Relaxed structures: amorphous W67Mo21Zr12

A learned potential made each cell by melting and quenching, and DFT then relaxed it at 0 K.

A cell of the glass, with its volume free (21 Mo, 67 W and 12 Zr atoms), relaxed in r2SCAN:
100
Lattice="11.9569 0 0 0 11.9569 0 0 0 11.9569" pbc="T T T"
W 6.101 5.461 0.083
Mo 6.966 2.661 0.23
Mo 0.44 10.017 0.243
W 6.211 8.481 0.277
Mo 1.66 3.196 0.447
Mo 3.437 9.285 0.516
W 8.553 6.894 0.973
Zr 0.485 0.674 1.355
Mo 10.328 2.577 1.406
Zr 11.42 5.344 1.379
W 1.322 7.77 1.435
W 5.437 11.788 1.368
Mo 4.151 6.943 1.601
W 8.343 1.032 1.677
Mo 9.987 11.01 1.746
W 10.665 8.395 1.823
W 3.222 1.805 2.089
Zr 8.213 4.306 2.07
W 4.7 4.43 2.052
W 7.961 9.314 2.081
W 2.598 10.905 2.352
Mo 5.978 2.168 2.684
W 6.517 6.788 2.804
W 2.145 5.414 2.946
W 0.83 2.913 3.027
Zr 5.047 9.406 3.029
Mo 0.343 10.192 3.392
W 7.24 11.603 3.532
Mo 2.438 8.042 3.637
W 10.615 0.781 3.745
W 9.145 6.784 3.656
W 4.389 0.23 3.883
W 10.587 4.077 3.905
W 11.856 7.028 3.885
W 8.549 2.291 4.134
W 6.477 4.304 4.202
W 10.002 9.637 4.234
W 1.628 0.788 4.373
W 7.547 9.025 4.626
Zr 3.71 3.016 4.694
W 4.184 5.771 4.755
W 1.279 4.245 5.191
Mo 4.776 8.229 5.437
Zr 2.722 10.123 5.365
W 6.811 6.643 5.522
Zr 6.268 1.687 5.615
W 5.721 10.757 5.629
Mo 11.809 11.617 5.821
W 10.966 2.462 5.882
W 0.231 8.671 5.858
Mo 8.439 4.379 6.039
W 11.14 5.555 5.995
Zr 8.725 11.879 6.059
Mo 1.98 6.569 6.221
W 9.389 7.397 6.279
W 3.788 0.476 6.574
W 5.904 4.357 6.845
Mo 1.754 1.863 7.203
W 3.253 4.413 7.204
W 7.251 9.139 7.181
W 10.314 9.917 7.175
W 4.756 7.072 7.667
W 7.947 2.113 7.796
W 1.501 11.17 7.783
W 0.582 4.155 7.964
W 7.242 6.325 8.034
Mo 4.362 9.909 8.027
W 6.234 11.816 8
W 2.248 8.53 8.059
Mo 4.852 2.51 8.256
Zr 11.743 7.082 8.272
Zr 10.834 1.035 8.363
Zr 9.766 4.677 8.585
W 9.178 8.179 8.881
W 2.422 6.028 9.025
W 8.602 11.105 9.119
W 3.594 0.634 9.29
W 4.809 5.058 9.578
Zr 11.523 9.884 9.597
W 7.084 3.905 9.656
Mo 6.762 9.075 9.657
W 2.407 3.2 9.791
W 2.479 10.156 10.132
W 6.298 1.188 10.155
Mo 0.986 0.606 10.258
Mo 8.857 1.948 10.429
W 0.317 5.094 10.509
W 7.785 6.669 10.508
W 4.361 7.637 10.526
W 5.059 10.677 10.704
W 1.42 7.684 10.78
W 11.331 2.676 10.856
W 10.673 7.209 11.083
W 10.377 0.048 11.261
Mo 4.464 2.948 11.379
W 9.254 4.594 11.433
W 9.187 9.299 11.461
W 7.546 11.309 11.613
W 2.888 5.469 11.842
W 3.089 0.21 11.918

A cell of the glass, with its volume free (21 Mo, 67 W and 12 Zr atoms), relaxed in r2SCAN:
100
Lattice="11.9762 0 0 0 11.9762 0 0 0 11.9762" pbc="T T T"
W 5.75 9.606 0.189
W 4.62 2.241 0.343
W 10.181 3.458 0.301
W 7.428 7.597 0.376
W 11.928 1.083 0.48
W 1.381 10.64 0.479
W 0.305 8.148 0.834
W 5.979 4.888 1.126
Zr 7.524 2.426 1.338
W 0.052 5.351 1.25
W 4.737 7.222 1.309
Mo 10.898 10.739 1.452
Mo 2.694 1.083 1.634
Zr 8.12 10.84 1.617
W 5.388 0.048 1.763
Mo 3.048 4.283 1.824
Mo 8.948 5.557 1.755
W 3.456 9.706 1.839
W 9.447 8.142 2.022
W 0.408 2.897 2.249
W 9.954 1.539 2.412
W 2.317 6.912 2.391
W 0.5 0.156 3.032
W 6.9 7.194 3.039
W 5.989 9.607 3.026
Zr 5.142 2.652 3.27
W 11.58 7.005 3.277
Mo 10.16 4.131 3.394
W 1.409 9.381 3.434
W 7.395 4.721 3.671
Mo 4.687 5.629 3.689
W 1.207 4.707 3.831
W 10.812 9.6 3.822
W 6.834 0.057 3.918
W 2.214 1.912 4.022
W 4.166 8.149 4.18
Zr 3.666 11.364 4.211
Mo 9.959 11.97 4.444
W 9.228 6.918 4.583
W 8.301 9.532 4.557
W 8.079 2.3 4.738
Mo 1.935 6.827 5.006
Zr 11.521 2.377 5.158
W 3.482 3.94 5.178
W 0.873 11.378 5.503
W 11.421 5.528 5.649
W 6.005 4.191 5.845
W 6.846 6.827 5.755
W 11.318 8.363 5.958
W 2.534 9.126 6.012
Zr 5.264 1.316 6.079
W 8.848 4.397 6.102
Zr 5.659 9.826 6.145
W 8.015 11.883 6.264
W 2.419 1.917 6.655
W 4.3 6.532 6.764
W 10.539 10.847 6.762
Mo 1.806 4.746 6.913
Mo 9.675 1.75 7.207
Mo 8.393 9.191 7.233
W 3.39 11.267 7.318
W 9.675 6.509 7.451
Mo 11.306 3.779 7.614
W 0.972 7.182 7.587
Mo 7.251 2.489 7.745
W 0.848 9.864 7.831
Mo 0.923 0.667 8.129
W 4.455 4.1 8.109
W 6.963 5.373 8.066
Mo 6.322 8.101 8.27
W 6.561 11.963 8.387
W 3.377 8.495 8.479
W 10.481 8.663 8.826
W 1.855 3.248 8.997
W 9.023 11.746 9.003
Mo 9.214 4.326 9.111
Zr 4.233 1.374 9.223
W 2.645 6.094 9.248
W 5.093 10.182 9.577
Zr 11.824 5.447 9.812
W 8.355 7.251 9.766
W 2.382 10.788 9.753
Zr 11.17 2.213 9.904
Zr 11.52 11.154 10.139
Mo 8.272 2.121 10.16
W 0.826 8.37 10.188
W 6.088 3.385 10.328
Zr 5.367 6.618 10.343
W 7.705 9.854 10.35
W 1.904 1.205 10.788
W 3.751 4.231 10.907
W 6.592 0.269 11.203
Mo 7.908 4.881 11.261
Mo 3.23 8.674 11.3
Mo 10.124 6.501 11.557
W 10.015 9.101 11.555
W 9.365 0.465 11.743
W 3.916 11.501 11.678
Mo 1.252 3.472 11.751
W 2.23 6.276 11.861

A cell of the glass, with its volume free (21 Mo, 67 W and 12 Zr atoms), relaxed in r2SCAN:
100
Lattice="11.9753 0 0 0 11.9753 0 0 0 11.9753" pbc="T T T"
Zr 8.631 9.078 0.072
Zr 7.835 5.406 0.368
W 5.758 10.265 0.434
W 7.116 0.437 0.486
W 8.755 2.471 0.623
W 10.461 4.426 0.721
W 4.077 8.227 0.825
Mo 5.186 5.688 0.863
W 3.096 10.752 1.101
Mo 9.713 11.768 1.117
W 2.646 6.107 1.185
Mo 1.111 3.946 1.325
Mo 6.074 2.911 1.575
W 0.103 6.529 1.604
W 11.059 9.05 1.644
W 0.38 11.279 1.642
Zr 2.214 1.515 1.65
Mo 6.67 7.888 2.089
W 10.903 2.039 2.256
W 5.017 0.506 2.414
Mo 9.285 6.52 2.39
W 7.316 10.585 2.638
W 3.797 3.921 2.655
Zr 1.809 8.603 2.873
W 8.555 3.804 3.007
W 4.66 9.743 2.961
W 7.941 1.159 3.094
W 11.235 4.663 3.384
W 6.411 5.316 3.35
W 4.304 6.83 3.433
W 9.224 8.904 3.426
W 10.023 11.657 3.595
Mo 2.624 11.167 3.742
W 1.803 5.784 3.801
W 5.887 2.512 4.127
W 1.308 3.146 4.101
W 11.302 7.283 4.126
W 0.579 0.649 4.173
W 3.316 1.546 4.639
W 10.315 2.536 4.729
Mo 11.765 10.013 4.679
W 6.309 8.905 4.782
W 5.465 11.603 4.934
Mo 8.057 6.985 4.98
W 4.107 4.162 5.191
W 3.746 8.89 5.404
Mo 9.646 5.231 5.527
Zr 8.544 10.402 5.652
W 8.017 1.452 5.752
W 7.131 4.029 5.806
W 1.228 8.201 5.823
Mo 5.621 6.561 5.897
W 10.65 0.199 6.299
Zr 0.461 5.033 6.292
W 0.411 2.052 6.549
Zr 2.199 11.348 6.483
W 3.143 6.424 6.56
W 5.326 1.545 6.829
Zr 10.259 7.777 6.755
W 9.812 3.35 7.216
W 7.324 8.489 7.375
Mo 5.324 10.419 7.407
W 2.774 2.509 7.501
W 5.158 4.579 7.568
W 11.552 10.196 7.641
W 7.832 5.615 7.745
W 7.567 11.76 7.793
W 3.327 8.911 7.982
W 7.348 2.709 8.361
Mo 10.11 1.174 8.642
W 10.522 5.567 8.679
Zr 1.06 6.977 8.683
W 5.334 7.359 8.651
W 9.192 9.987 8.739
W 0.777 0.676 8.801
W 0.185 3.51 8.91
W 3.444 0.13 8.958
Mo 2.954 4.84 8.977
W 1.424 9.922 9.301
W 4.647 2.655 9.352
W 5.931 0.3 9.717
W 8.307 7.189 9.686
W 10.941 8.396 9.688
Mo 6.814 9.795 9.772
W 6.101 5.138 9.939
Mo 9.172 3.883 10.025
Mo 8.562 0.615 10.413
W 4.077 9.833 10.37
W 2.183 2.423 10.477
Mo 3.526 6.706 10.616
Zr 11.057 10.915 10.772
W 6.625 2.839 11.037
W 0.888 5.161 11
Mo 1.777 11.769 11.169
W 6.173 7.695 11.261
Zr 11.479 1.943 11.381
Mo 10.512 6.635 11.431
W 4.361 0.921 11.688
Mo 3.772 3.911 11.704
Zr 1.245 8.529 11.744

A cell of the glass, with its volume free (21 Mo, 67 W and 12 Zr atoms), relaxed in r2SCAN:
100
Lattice="11.9715 0 0 0 11.9715 0 0 0 11.9715" pbc="T T T"
W 1.813 9.2 0.171
W 7.947 10.022 0.4
W 2.053 2.051 0.72
W 5.381 3.37 0.744
W 5.08 6.015 0.845
Zr 4.782 9.04 0.814
W 3.121 11.468 0.862
W 9.664 3.458 1.027
W 10.962 9.572 0.951
W 0.47 11.619 0.995
W 0.543 7.222 1.447
W 9.174 7.711 1.401
Mo 9.662 0.427 1.775
Zr 2.417 4.808 2.037
W 7.716 5.536 2.003
Zr 11.918 2.314 2.495
Zr 4.605 1.423 2.6
Zr 10.784 5.467 2.648
W 6.901 11.325 2.593
Zr 7.379 2.503 2.677
W 6.54 8.053 2.68
Mo 9.017 9.926 2.941
Mo 3.677 7.389 2.982
Mo 1.692 9.5 2.976
W 2.072 0.372 3.193
W 5.238 4.864 3.222
Mo 11.007 8.33 3.427
W 11.597 11.152 3.544
Zr 4.4 10.273 3.787
W 2.751 2.976 3.91
W 1.129 6.9 4.03
W 8.534 7.369 4.184
W 9.123 0.342 4.384
Zr 9.835 3.411 4.353
W 0.675 4.332 4.746
Mo 7.484 5.147 4.841
W 6.273 0.71 4.907
W 7.126 10.075 4.86
W 3.231 5.611 4.993
W 0.449 1.645 5.123
Mo 3.592 1.272 5.646
W 5.035 3.661 5.586
Mo 10.751 6.47 5.564
Zr 5.668 7.425 5.589
W 0.471 8.998 5.614
W 9.669 9.42 5.593
W 2.099 11.138 5.579
W 2.977 8.357 5.775
Mo 7.756 2.626 5.901
W 11.216 11.356 6.163
W 5.001 10.849 6.456
W 2.294 3.56 6.732
W 10.174 1.83 6.759
Mo 1.158 6.324 6.796
W 8.298 0.059 6.994
W 9.257 4.472 7.143
W 8.581 7.027 7.052
W 11.783 3.888 7.327
W 6.517 4.85 7.416
W 5.969 1.629 7.485
Mo 0.724 1.058 7.623
W 3.905 5.996 7.65
Zr 7.473 9.569 7.691
W 11.055 8.592 7.787
W 1.439 10.351 8.013
W 4.354 8.966 8.092
W 3.164 0.639 8.189
W 4.06 3.256 8.484
Mo 10.466 11.067 8.57
Mo 10.914 6.258 8.668
Mo 6.405 7.323 8.711
W 8.166 2.831 8.899
W 1.89 7.903 8.954
W 5.408 11.561 9.011
W 10.493 1.603 9.313
Mo 1.741 5.272 9.331
Mo 8.295 5.71 9.459
W 1.418 2.758 9.659
W 7.89 11.841 9.705
W 5.656 5.039 10.005
W 5.906 2.316 10.097
W 10.591 4.084 10.066
Zr 9.247 8.628 10.198
W 1.046 0.231 10.25
Mo 4.282 7.324 10.274
W 0.175 9.808 10.288
W 3.408 10.331 10.341
Mo 6.239 9.455 10.362
W 3.614 1.368 10.803
Mo 0.008 7.176 10.818
W 3.372 4.149 11.21
W 10.16 11.469 11.182
Mo 8.511 1.642 11.55
Mo 7.597 4.227 11.61
W 7.088 7.217 11.621
W 11.408 1.941 11.726
W 9.868 5.91 11.732
W 2.525 6.619 11.845
Zr 5.894 0.041 11.969
W 0.462 4.457 11.962

A cell of the glass, with its volume free (21 Mo, 67 W and 12 Zr atoms), relaxed in r2SCAN:
100
Lattice="11.9784 0 0 0 11.9784 0 0 0 11.9784" pbc="T T T"
Zr 10.571 9.745 0.226
Mo 5.64 3.536 0.31
Mo 8.296 3.258 0.392
W 5.075 6.057 0.435
W 7.799 10.472 0.406
W 9.115 0.714 0.546
W 3.897 8.642 0.505
W 1.545 10.456 0.522
W 11.088 2.702 0.724
Zr 1.698 1.297 0.798
Mo 6.529 8.242 0.92
W 9.071 7.614 1.22
W 6.15 0.718 1.258
W 2.57 6.415 1.33
W 10.043 5.06 1.395
W 11.885 6.864 1.836
Mo 11.131 0.01 1.949
W 1.249 4.158 1.966
Mo 3.676 11.381 1.962
W 7.229 5.656 2.147
W 3.788 2.27 2.413
W 5.891 10.201 2.538
W 4.311 4.761 2.74
W 8.764 9.815 2.746
Zr 6.976 2.965 2.788
Mo 1.987 8.786 2.771
Mo 11.355 9.314 2.802
W 9.876 2.477 3.024
W 8.143 0.27 3.107
Zr 4.594 7.585 3.428
W 1.229 11.314 3.353
W 0.434 1.999 3.47
W 9.872 7.125 3.73
W 7.326 7.679 3.767
W 5.555 0.439 3.905
W 11.629 5.02 3.898
W 1.96 6.289 3.91
W 8.94 4.738 4.356
W 10.405 11.934 4.539
W 2.207 3.606 4.581
W 2.915 1.075 4.763
W 5.014 2.865 4.772
W 6.492 5.152 4.925
Zr 3.559 10.343 5.051
W 6.74 9.832 5.185
Zr 0.332 8.708 5.322
Mo 9.452 9.272 5.339
W 8.153 2.201 5.371
W 11.029 3.12 5.574
W 4.02 5.354 5.588
Mo 0.641 0.036 5.962
W 10.675 6.255 6.182
W 8.157 6.994 6.231
Mo 5.53 7.683 6.307
W 2.889 7.877 6.31
Mo 8.24 11.685 6.301
Mo 1.313 5.402 6.43
W 5.408 0.661 6.476
W 3.462 3.09 7.14
W 6.034 3.328 7.137
W 8.618 4.129 7.142
W 10.772 10.626 7.181
W 10.223 1.414 7.326
W 0.964 2.509 7.298
W 2.806 0.32 7.404
W 1.581 9.818 7.753
Zr 7.695 9.298 7.946
Zr 4.664 10.072 7.917
W 6.274 5.747 7.967
W 3.661 6.182 8.115
W 10.474 8.184 8.063
W 7.579 1.328 8.219
Zr 11.151 4.732 8.42
Mo 0.907 7.17 8.511
W 0.276 0.274 8.77
W 8.598 6.36 8.858
W 4.984 1.251 8.956
W 1.907 4.448 9.092
W 2.542 1.936 9.682
Mo 7.185 3.696 9.677
W 4.605 4.055 9.733
Zr 9.3 11.266 9.672
W 0.02 9.662 9.842
W 2.909 8.891 9.936
Mo 9.671 1.992 9.954
Zr 5.709 7.641 9.969
Mo 2.604 11.417 10.164
W 0.245 2.742 10.308
Mo 8.485 8.463 10.542
Mo 9.8 4.384 10.644
W 3.039 6.381 10.668
W 7.048 1.128 10.834
Mo 10.623 6.964 10.896
Zr 5.378 10.641 11.072
Mo 11.629 0.201 11.293
W 0.456 5.252 11.443
W 7.717 5.891 11.462
W 4.303 1.391 11.591
W 1.122 8.038 11.718
Mo 2.922 3.948 11.916

A cell of the glass, with its volume free (21 Mo, 67 W and 12 Zr atoms), relaxed in r2SCAN:
100
Lattice="11.9719 0 0 0 11.9719 0 0 0 11.9719" pbc="T T T"
W 10.776 11.199 0.12
W 4.241 9.639 0.159
Zr 5.56 0.392 0.332
Mo 10.675 5.236 0.316
Zr 11.646 8.251 0.358
W 0.555 1.122 0.584
Mo 9.884 2.71 0.572
W 1.117 3.676 0.742
W 8.508 0.301 1.022
W 8.703 7.275 1.062
W 6.901 9.906 1.146
Zr 4.178 5.302 1.203
W 2.799 11.756 1.178
W 3.382 2.442 1.27
W 1.253 6.145 1.617
Zr 6.657 2.884 1.815
W 2.476 8.841 1.91
W 8.921 4.745 2.231
W 0.47 10.654 2.163
W 6.616 6.095 2.314
Mo 4.875 7.968 2.355
Mo 9.64 9.497 2.513
Mo 10.615 0.474 2.735
W 10.684 6.576 2.747
Zr 11.53 3.46 2.844
W 4.704 10.754 2.761
Mo 7.294 11.827 3.176
W 4.443 1.388 3.252
W 2.352 4.119 3.349
Mo 8.917 2.31 3.534
W 0.462 8.304 3.453
Zr 1.467 1.053 3.629
Mo 7.051 9.042 3.674
Mo 4.809 4.313 3.826
W 2.963 6.88 4.089
Mo 8.283 6.974 4.158
W 7.424 4.5 4.409
Mo 0.612 5.87 4.593
W 6.425 2.05 4.708
W 2.053 9.993 4.73
W 4.457 9.161 4.817
Zr 10.167 4.683 5.122
W 5.589 6.596 5.128
Zr 11.343 10.642 5.081
W 10.833 1.655 5.269
W 10.504 7.637 5.276
W 6.151 11.211 5.3
W 0.824 3.41 5.617
Mo 3.541 11.935 5.577
W 8.551 0.482 5.765
W 3.372 2.562 5.802
Mo 8.792 9.677 5.765
W 3.001 5.151 6.17
W 1.062 7.994 6.299
Mo 5.755 4.11 6.353
W 1.044 0.771 6.624
W 8.438 3.092 6.571
W 3.512 7.992 6.938
Zr 6.48 8.581 6.974
W 5.886 1.485 7.145
Zr 8.356 6.14 7.234
Mo 10.856 8.64 7.589
W 4.594 10.615 7.632
Zr 11.728 5.598 7.677
W 11.031 2.594 7.842
W 7.288 11.182 7.838
Zr 10.419 11.623 7.832
W 5.313 6.15 7.887
W 1.471 10.341 7.901
W 3.258 0.952 8.096
W 1.706 3.244 8.226
W 8.302 1.615 8.567
W 4.247 3.572 8.56
W 2.644 6.079 8.713
W 8.659 9.137 8.737
W 6.8 3.942 8.952
W 1.021 8.07 9.325
W 0.761 0.542 9.504
W 5.645 0.957 9.562
W 4.021 8.523 9.594
W 9.411 4.213 9.681
Mo 7.401 6.991 9.783
W 11.03 9.857 9.875
Mo 10.077 6.965 10.01
W 6.156 9.99 10.107
W 3.531 11.239 10.159
Mo 0.025 3.151 10.308
W 10.27 1.24 10.397
W 4.96 5.829 10.41
W 8.222 11.552 10.356
W 0.477 5.785 10.523
W 2.886 1.748 10.67
W 2.712 4.376 10.83
W 7.701 2.269 11.127
W 5.202 3.21 11.201
Mo 1.483 10.124 11.192
Mo 2.672 7.315 11.531
Mo 7.647 4.973 11.628
W 8.831 9.344 11.551
W 6.072 7.673 11.905
